Relaxed point defects in Cu3PSSe3 (Pmn21)

Each is one defect in a periodic cell, named by the atoms that it adds and removes. Nearby atoms may have rearranged, and its site needn't be the most stable one. Unless it was free, the lattice is the bulk crystal's, which may come from another functional.

P in place of one Cu atom (Cu23P9S8Se24, charge +1, atomic moments summing to 0.7 μB), loosely relaxed in r2SCAN:
64
Lattice="7.5975 6.5237 -6.2979 7.5975 -6.5237 -6.2979 -7.5975 6.5237 -6.2979" pbc="T T T"
Se 5.74 4.308 -16.392
Se 9.457 4.304 -16.384
P 7.598 5.294 -15.625
Cu 3.768 5.508 -15.563
Se 2.183 2.228 -13.358
Se 7.598 5.308 -13.394
Se 5.735 2.142 -13.292
Se 9.46 2.141 -13.292
S 3.783 5.688 -13.31
Se 1.935 8.767 -13.288
P 3.913 1.036 -12.572
P 11.282 1.036 -12.572
P 3.776 7.631 -12.562
Cu 2.036 4.501 -12.508
Cu 5.524 4.451 -12.549
Cu 9.671 4.451 -12.547
Cu -0.002 7.529 -12.483
Cu 1.942 11.084 -12.455
Cu 7.597 0.91 -12.394
P 0.004 1.326 -12.091
Se 3.83 1.133 -10.307
Se 11.365 1.133 -10.308
Se 3.792 7.702 -10.302
Se 5.738 4.304 -10.172
Se 9.456 4.304 -10.169
S -0.003 7.36 -10.207
Se 5.763 -2.216 -10.133
Se 9.432 -2.216 -10.133
S 7.597 0.832 -10.136
Se -1.861 4.356 -10.142
Se 1.858 4.357 -10.143
S -0.001 0.908 -9.995
P 7.597 5.391 -9.455
P 7.598 -1.109 -9.405
Cu 5.833 2.027 -9.358
Cu 9.363 2.026 -9.36
Cu -1.842 2.071 -9.385
Cu 1.841 2.07 -9.387
P 0 5.434 -9.425
Cu -1.751 8.514 -9.378
Cu 1.749 8.506 -9.377
Cu 3.829 -1.015 -9.264
Cu -3.836 5.53 -9.269
Cu 3.835 5.528 -9.268
Se 0.002 5.291 -7.162
Se 5.415 -4.296 -7.057
Se 7.598 -1.207 -7.14
S 3.816 -0.836 -7.011
Se -1.97 2.182 -7
Se 1.967 2.178 -7.002
Se 5.659 2.244 -6.99
S -3.798 5.626 -7.005
S 3.799 5.625 -7.004
Se 7.605 5.747 -6.935
P 3.821 1.108 -6.263
Cu 5.563 -2.021 -6.208
Cu -0.003 1.007 -6.16
Cu -2.024 4.484 -6.21
Cu 2.026 4.476 -6.211
Cu 5.668 4.574 -6.167
Se 3.805 1.182 -4.003
S -0.003 0.822 -3.899
Cu -1.748 1.989 -3.096
Cu 1.743 1.985 -3.098
